Relaxed structures from a DFT study of ZnEt2 adsorbed on aminated monoclinic HfO2(001), with 3.8 bridging NH2 and 3.8 bridging OH per nm²

They can include metastable forms and reference structures, such as a clean host or a free molecule. Learned potentials proposed many of the starting structures, and made any amorphous part.

A slab (C4H34Hf32N8O64Zn), relaxed in r2SCAN+rVV10 with the first 40 atoms held:
143
Lattice="10.179 0 0 0 10.3684 0 0 0 36" pbc="T T F"
H 4.284 1.05 5.001
H 9.373 1.047 5
H 4.287 6.232 5
H 9.374 6.232 5.001
H 3.098 2.048 5.49
H 8.188 2.046 5.488
H 3.101 7.231 5.486
H 8.187 7.23 5.488
N 3.767 1.36 5.815
N 8.857 1.359 5.814
N 3.769 6.543 5.813
N 8.856 6.543 5.814
O 4.429 3.962 6.258
O 9.518 3.962 6.258
O 4.428 9.146 6.258
O 9.518 9.146 6.258
H 0.518 0.019 6.366
H 5.608 0.019 6.365
H 0.519 5.203 6.365
H 5.607 5.203 6.369
O 1.145 0.739 6.639
O 6.234 0.739 6.64
O 1.146 5.925 6.638
O 6.234 5.923 6.642
Hf 2.993 4.974 7.156
Hf 8.082 4.974 7.157
Hf 2.992 10.159 7.157
Hf 8.082 10.158 7.157
Hf 5.071 2.413 7.383
Hf 10.161 2.412 7.382
Hf 5.071 7.597 7.383
Hf 10.16 7.596 7.383
O 1.775 3.385 7.637
O 6.864 3.384 7.637
O 1.775 8.568 7.637
O 6.864 8.569 7.637
O 3.574 1.24 8.471
O 8.664 1.239 8.471
O 3.574 6.424 8.47
O 8.663 6.423 8.471
O 4.038 3.897 8.776
O 9.129 3.896 8.775
O 4.038 9.082 8.774
O 9.128 9.081 8.774
O 0.783 1.689 9.326
O 5.872 1.69 9.327
O 0.783 6.873 9.326
O 5.871 6.875 9.328
Hf 2.463 2.777 9.658
Hf 7.553 2.777 9.657
Hf 2.464 7.96 9.656
Hf 7.553 7.96 9.656
Hf 4.697 0.223 10.109
Hf 9.786 0.224 10.109
Hf 4.698 5.407 10.111
Hf 9.79 5.406 10.11
O 1.322 4.3 10.372
O 6.41 4.301 10.368
O 1.317 9.482 10.369
O 6.408 9.483 10.368
O 3.128 1.334 11.046
O 8.217 1.334 11.047
O 8.22 6.517 11.045
O 3.126 6.518 11.053
O 3.625 3.842 11.337
O 8.716 3.841 11.333
O 3.623 9.024 11.33
O 8.712 9.025 11.329
O 0.342 0.873 12.009
O 5.429 0.871 12.012
O 0.344 6.056 12.012
O 5.43 6.054 12.013
Hf 7.148 4.949 12.271
Hf 2.06 4.953 12.276
Hf 2.057 10.137 12.263
Hf 7.144 10.132 12.268
Hf 4.293 2.405 12.722
Hf 9.377 2.401 12.721
Hf 4.284 7.582 12.724
Hf 9.371 7.582 12.717
O 0.902 3.461 13.029
O 5.99 3.462 13.03
O 0.885 8.661 13.037
O 5.974 8.655 13.034
O 2.711 1.282 13.608
O 7.799 1.275 13.61
O 2.702 6.463 13.633
O 7.797 6.461 13.607
O 8.282 3.94 13.906
O 3.2 3.952 13.917
O 3.18 9.128 13.898
O 8.272 9.12 13.9
O 10.055 1.807 14.744
O 4.951 6.998 14.739
O 10.05 6.997 14.733
O 4.964 1.814 14.751
Hf 1.68 2.749 14.973
Hf 6.775 2.752 14.986
Hf 6.763 7.941 14.987
Hf 1.661 7.959 14.973
Hf 3.749 0.215 15.224
Hf 8.835 0.207 15.228
Hf 8.838 5.397 15.238
Hf 3.759 5.4 15.256
O 0.519 4.426 15.681
O 5.607 4.437 15.672
O 0.52 9.637 15.695
O 5.602 9.633 15.695
H 1.128 5.147 15.988
H 6.223 5.149 15.992
H 6.226 10.346 15.995
H 1.142 10.356 15.991
O 2.312 1.221 16.137
O 7.403 1.221 16.138
O 2.263 6.4 16.148
O 7.385 6.4 16.12
N 2.974 3.808 16.577
N 8.061 3.824 16.564
N 2.973 8.996 16.552
N 8.059 9.002 16.553
H 3.664 3.127 16.874
H 8.726 3.136 16.897
H 3.683 8.349 16.88
H 8.718 8.308 16.886
H 5.152 6.655 17.282
H 10.095 6.733 17.306
H 2.367 3.954 17.38
H 7.539 4.137 17.376
H 2.474 9.323 17.372
H 7.533 9.304 17.366
Zn 2.747 6.186 18.259
C 4.696 6.479 18.267
C 10.074 6.741 18.405
H 5.337 4.4 18.474
H 9.053 6.484 18.707
H 0.066 7.784 18.691
H 0.688 4.769 18.76
H 4.869 7.429 18.792
C 5.479 5.364 18.972
H 6.556 5.565 18.996
C 0.964 5.809 18.98
H 5.149 5.237 20.006
H 0.967 5.883 20.072

A slab (C4H34Hf32N8O64Zn), relaxed in r2SCAN+rVV10 with the first 40 atoms held:
143
Lattice="10.179 0 0 0 10.3684 0 0 0 36" pbc="T T F"
H 4.284 1.05 5.001
H 9.373 1.047 5
H 4.287 6.232 5
H 9.374 6.232 5.001
H 3.098 2.048 5.49
H 8.188 2.046 5.488
H 3.101 7.231 5.486
H 8.187 7.23 5.488
N 3.767 1.36 5.815
N 8.857 1.359 5.814
N 3.769 6.543 5.813
N 8.856 6.543 5.814
O 4.429 3.962 6.258
O 9.518 3.962 6.258
O 4.428 9.146 6.258
O 9.518 9.146 6.258
H 0.518 0.019 6.366
H 5.608 0.019 6.365
H 0.519 5.203 6.365
H 5.607 5.203 6.369
O 1.145 0.739 6.639
O 6.234 0.739 6.64
O 1.146 5.925 6.638
O 6.234 5.923 6.642
Hf 2.993 4.974 7.156
Hf 8.082 4.974 7.157
Hf 2.992 10.159 7.157
Hf 8.082 10.158 7.157
Hf 5.071 2.413 7.383
Hf 10.161 2.412 7.382
Hf 5.071 7.597 7.383
Hf 10.16 7.596 7.383
O 1.775 3.385 7.637
O 6.864 3.384 7.637
O 1.775 8.568 7.637
O 6.864 8.569 7.637
O 3.574 1.24 8.471
O 8.664 1.239 8.471
O 3.574 6.424 8.47
O 8.663 6.423 8.471
O 4.04 3.897 8.774
O 9.128 3.897 8.777
O 4.038 9.081 8.773
O 9.128 9.081 8.774
O 0.783 1.69 9.327
O 5.872 1.69 9.327
O 0.781 6.874 9.328
O 5.873 6.874 9.328
Hf 2.464 2.777 9.657
Hf 7.552 2.777 9.658
Hf 2.464 7.96 9.655
Hf 7.554 7.96 9.657
Hf 4.696 0.224 10.108
Hf 9.787 0.223 10.108
Hf 4.701 5.406 10.11
Hf 9.788 5.407 10.113
O 1.321 4.302 10.367
O 6.413 4.302 10.372
O 1.319 9.483 10.367
O 6.407 9.482 10.367
O 3.127 1.334 11.046
O 8.217 1.335 11.045
O 3.13 6.517 11.045
O 8.215 6.517 11.055
O 3.628 3.84 11.332
O 8.715 3.843 11.338
O 3.622 9.025 11.329
O 8.712 9.023 11.329
O 0.338 0.869 12.012
O 5.43 0.871 12.008
O 0.341 6.052 12.015
O 5.434 6.055 12.014
Hf 2.06 4.949 12.271
Hf 7.15 4.952 12.279
Hf 2.054 10.131 12.267
Hf 7.147 10.137 12.261
Hf 4.289 2.401 12.72
Hf 9.383 2.406 12.72
Hf 4.28 7.581 12.716
Hf 9.373 7.581 12.725
O 0.905 3.457 13.023
O 5.996 3.455 13.024
O 0.885 8.653 13.033
O 5.973 8.662 13.036
O 2.712 1.274 13.608
O 7.801 1.281 13.606
O 2.707 6.46 13.608
O 7.79 6.463 13.638
O 3.196 3.941 13.905
O 8.293 3.954 13.922
O 3.182 9.12 13.9
O 8.268 9.128 13.895
O 4.968 1.802 14.743
O 10.053 1.814 14.747
O 4.958 7.001 14.732
O 10.036 7.003 14.743
Hf 1.686 2.75 14.979
Hf 6.77 2.748 14.974
Hf 1.672 7.94 14.987
Hf 6.749 7.959 14.969
Hf 3.747 0.204 15.227
Hf 8.839 0.217 15.216
Hf 3.748 5.399 15.242
Hf 8.846 5.402 15.266
O 0.516 4.434 15.658
O 5.608 4.421 15.662
O 0.513 9.634 15.693
O 5.612 9.632 15.705
H 1.133 5.145 15.98
H 6.211 5.144 15.977
H 1.137 10.35 15.988
H 6.235 10.351 15.999
O 2.314 1.216 16.134
O 7.405 1.217 16.136
O 2.291 6.399 16.119
O 7.333 6.396 16.151
N 8.073 8.991 16.546
N 2.961 3.815 16.556
N 8.054 3.81 16.576
N 2.966 9.002 16.556
H 3.622 3.123 16.889
H 8.737 3.125 16.881
H 3.619 8.308 16.899
H 8.82 8.374 16.855
H 0.104 6.547 17.243
H 4.9 6.793 17.321
H 7.482 4.008 17.391
H 2.438 4.128 17.367
H 2.436 9.315 17.362
H 7.592 9.317 17.377
H 4.788 5.249 18.167
Zn 7.824 6.499 18.242
C 9.799 6.458 18.226
C 4.858 6.33 18.319
H 0.034 4.329 18.492
H 10.096 7.396 18.718
H 3.913 6.652 18.77
C 0.26 5.283 18.976
H 1.35 5.373 19.033
C 6.094 6.707 19.134
H 6.032 7.767 19.416
H 10.068 5.215 20.002
H 6.086 6.163 20.084

A slab (C4H34Hf32N8O64Zn), relaxed in r2SCAN+rVV10 with the first 40 atoms held:
143
Lattice="10.179 0 0 0 10.3684 0 0 0 36" pbc="T T F"
H 4.284 1.05 5.001
H 9.373 1.047 5
H 4.287 6.232 5
H 9.374 6.232 5.001
H 3.098 2.048 5.49
H 8.188 2.046 5.488
H 3.101 7.231 5.486
H 8.187 7.23 5.488
N 3.767 1.36 5.815
N 8.857 1.359 5.814
N 3.769 6.543 5.813
N 8.856 6.543 5.814
O 4.429 3.962 6.258
O 9.518 3.962 6.258
O 4.428 9.146 6.258
O 9.518 9.146 6.258
H 0.518 0.019 6.366
H 5.608 0.019 6.365
H 0.519 5.203 6.365
H 5.607 5.203 6.369
O 1.145 0.739 6.639
O 6.234 0.739 6.64
O 1.146 5.925 6.638
O 6.234 5.923 6.642
Hf 2.993 4.974 7.156
Hf 8.082 4.974 7.157
Hf 2.992 10.159 7.157
Hf 8.082 10.158 7.157
Hf 5.071 2.413 7.383
Hf 10.161 2.412 7.382
Hf 5.071 7.597 7.383
Hf 10.16 7.596 7.383
O 1.775 3.385 7.637
O 6.864 3.384 7.637
O 1.775 8.568 7.637
O 6.864 8.569 7.637
O 3.574 1.24 8.471
O 8.664 1.239 8.471
O 3.574 6.424 8.47
O 8.663 6.423 8.471
O 4.038 3.898 8.776
O 9.129 3.897 8.774
O 4.038 9.081 8.773
O 9.128 9.081 8.773
O 0.783 1.689 9.326
O 5.871 1.691 9.329
O 0.783 6.873 9.327
O 5.87 6.876 9.33
Hf 2.463 2.777 9.657
Hf 7.553 2.777 9.657
Hf 2.465 7.959 9.656
Hf 7.553 7.96 9.656
Hf 4.698 0.222 10.108
Hf 9.785 0.223 10.108
Hf 4.699 5.407 10.112
Hf 9.79 5.405 10.11
O 1.323 4.302 10.371
O 6.412 4.304 10.366
O 1.318 9.481 10.367
O 6.409 9.484 10.367
O 3.128 1.334 11.044
O 8.216 1.334 11.046
O 8.219 6.517 11.046
O 3.126 6.517 11.055
O 3.626 3.842 11.336
O 8.717 3.84 11.332
O 3.623 9.022 11.328
O 8.711 9.024 11.329
O 0.341 0.87 12.007
O 5.427 0.866 12.013
O 0.343 6.054 12.015
O 5.428 6.05 12.018
Hf 7.15 4.948 12.271
Hf 2.059 4.951 12.277
Hf 2.057 10.136 12.26
Hf 7.144 10.131 12.268
Hf 4.295 2.406 12.718
Hf 9.379 2.4 12.72
Hf 4.283 7.581 12.725
Hf 9.369 7.581 12.717
O 0.908 3.453 13.022
O 5.998 3.452 13.017
O 0.883 8.66 13.037
O 5.974 8.652 13.033
O 2.713 1.281 13.604
O 7.803 1.273 13.609
O 2.699 6.462 13.637
O 7.797 6.46 13.609
O 8.286 3.941 13.906
O 3.203 3.952 13.918
O 3.179 9.127 13.893
O 8.271 9.12 13.9
O 4.967 1.814 14.744
O 10.06 1.8 14.743
O 4.942 7.008 14.748
O 10.045 7.003 14.737
Hf 1.683 2.747 14.974
Hf 6.778 2.749 14.978
Hf 6.76 7.941 14.987
Hf 1.659 7.958 14.97
Hf 3.753 0.218 15.212
Hf 8.838 0.204 15.229
Hf 8.834 5.401 15.244
Hf 3.755 5.401 15.261
O 5.608 4.435 15.643
O 0.519 4.421 15.654
O 0.525 9.631 15.707
O 5.605 9.637 15.695
H 1.121 5.141 15.974
H 6.223 5.148 15.965
H 1.148 10.349 16
H 6.231 10.351 15.993
O 2.321 1.217 16.135
O 7.407 1.218 16.135
O 7.368 6.397 16.118
O 2.246 6.396 16.154
N 2.988 8.991 16.54
N 2.97 3.813 16.573
N 8.05 3.82 16.56
N 8.062 8.998 16.557
H 3.74 8.375 16.837
H 3.653 3.131 16.884
H 8.71 3.13 16.898
H 8.721 8.306 16.894
H 5.108 6.367 17.292
H 9.911 6.593 17.281
H 2.413 4.039 17.39
H 7.53 4.144 17.369
H 2.519 9.322 17.377
H 7.532 9.3 17.367
H 10.039 5.172 18.315
C 9.935 6.26 18.33
C 4.641 6.453 18.285
Zn 2.678 6.649 18.265
H 5.167 8.572 18.534
H 8.947 6.486 18.745
H 4.891 5.505 18.777
H 6.445 7.47 19.029
C 5.359 7.604 19.01
C 0.912 6.943 19.061
H 0.727 8.024 19.099
H 5.02 7.693 20.045
H 0.921 6.617 20.107

A slab (C4H34Hf32N8O64Zn), relaxed in r2SCAN+rVV10 with the first 40 atoms held:
143
Lattice="10.179 0 0 0 10.3684 0 0 0 36" pbc="T T F"
H 4.284 1.05 5.001
H 9.373 1.047 5
H 4.287 6.232 5
H 9.374 6.232 5.001
H 3.098 2.048 5.49
H 8.188 2.046 5.488
H 3.101 7.231 5.486
H 8.187 7.23 5.488
N 3.767 1.36 5.815
N 8.857 1.359 5.814
N 3.769 6.543 5.813
N 8.856 6.543 5.814
O 4.429 3.962 6.258
O 9.518 3.962 6.258
O 4.428 9.146 6.258
O 9.518 9.146 6.258
H 0.518 0.019 6.366
H 5.608 0.019 6.365
H 0.519 5.203 6.365
H 5.607 5.203 6.369
O 1.145 0.739 6.639
O 6.234 0.739 6.64
O 1.146 5.925 6.638
O 6.234 5.923 6.642
Hf 2.993 4.974 7.156
Hf 8.082 4.974 7.157
Hf 2.992 10.159 7.157
Hf 8.082 10.158 7.157
Hf 5.071 2.413 7.383
Hf 10.161 2.412 7.382
Hf 5.071 7.597 7.383
Hf 10.16 7.596 7.383
O 1.775 3.385 7.637
O 6.864 3.384 7.637
O 1.775 8.568 7.637
O 6.864 8.569 7.637
O 3.574 1.24 8.471
O 8.664 1.239 8.471
O 3.574 6.424 8.47
O 8.663 6.423 8.471
O 4.038 3.897 8.773
O 9.127 3.897 8.775
O 4.039 9.082 8.774
O 9.126 9.08 8.778
O 0.784 1.686 9.324
O 5.872 1.691 9.329
O 0.783 6.871 9.324
O 5.871 6.876 9.329
Hf 2.463 2.775 9.655
Hf 7.553 2.777 9.658
Hf 2.464 7.959 9.653
Hf 7.551 7.962 9.662
Hf 4.702 0.221 10.11
Hf 9.786 0.224 10.11
Hf 4.699 5.406 10.109
Hf 9.784 5.41 10.11
O 1.315 4.298 10.369
O 6.41 4.3 10.37
O 1.314 9.477 10.37
O 6.415 9.488 10.373
O 3.132 1.333 11.042
O 3.128 6.517 11.045
O 8.216 6.519 11.048
O 8.214 1.334 11.052
O 3.622 3.841 11.328
O 8.713 3.841 11.334
O 3.623 9.023 11.326
O 8.715 9.028 11.347
O 0.344 0.876 12.002
O 5.431 0.867 12.019
O 0.341 6.064 12.012
O 5.43 6.051 12.013
Hf 2.049 4.944 12.266
Hf 7.151 4.952 12.272
Hf 2.054 10.133 12.263
Hf 7.153 10.14 12.283
Hf 4.288 2.403 12.715
Hf 9.372 2.395 12.723
Hf 4.282 7.581 12.711
Hf 9.38 7.591 12.734
O 0.888 3.462 13.03
O 5.983 3.47 13.035
O 5.987 8.644 13.022
O 0.886 8.667 13.053
O 2.71 1.275 13.598
O 7.799 1.282 13.629
O 2.703 6.459 13.606
O 7.8 6.467 13.614
O 3.181 3.934 13.894
O 8.28 3.947 13.911
O 3.189 9.118 13.891
O 8.278 9.14 13.94
O 4.951 1.826 14.749
O 10.056 1.784 14.729
O 4.95 7.001 14.737
O 10.056 6.997 14.751
Hf 1.677 2.742 14.977
Hf 6.76 2.764 14.986
Hf 1.692 7.923 14.988
Hf 6.747 7.949 14.966
Hf 3.758 0.207 15.21
Hf 3.746 5.384 15.221
Hf 8.831 5.406 15.246
Hf 8.836 0.228 15.29
O 0.513 4.424 15.668
O 5.603 4.457 15.689
O 0.533 9.607 15.748
O 5.616 9.638 15.675
H 6.235 0 15.961
H 1.129 5.128 15.994
H 6.223 5.183 15.976
H 1.169 10.353 15.961
O 2.303 1.192 16.117
O 7.348 1.209 16.137
O 2.319 6.393 16.137
O 7.364 6.422 16.124
N 2.971 3.8 16.547
N 3.018 8.991 16.541
N 8.041 3.833 16.563
N 8.065 8.992 16.627
H 3.695 8.299 16.84
H 3.64 3.111 16.872
H 8.719 3.167 16.916
H 8.54 8.142 16.917
H 9.814 1.691 17.233
H 10.062 6.489 17.262
H 2.45 4.102 17.363
H 7.509 4.141 17.368
H 2.52 9.278 17.376
H 7.451 9.256 17.392
Zn 10.082 9.585 18.116
C 9.881 1.171 18.2
C 9.883 6.584 18.341
H 8.801 6.596 18.495
H 0.665 1.52 18.594
H 7.764 1.353 18.676
H 0.091 5.663 18.792
H 1.476 7.721 18.757
C 0.392 7.843 18.87
C 8.732 1.606 19.115
H 8.727 2.684 19.308
H 0.22 7.915 19.95
H 8.794 1.113 20.089
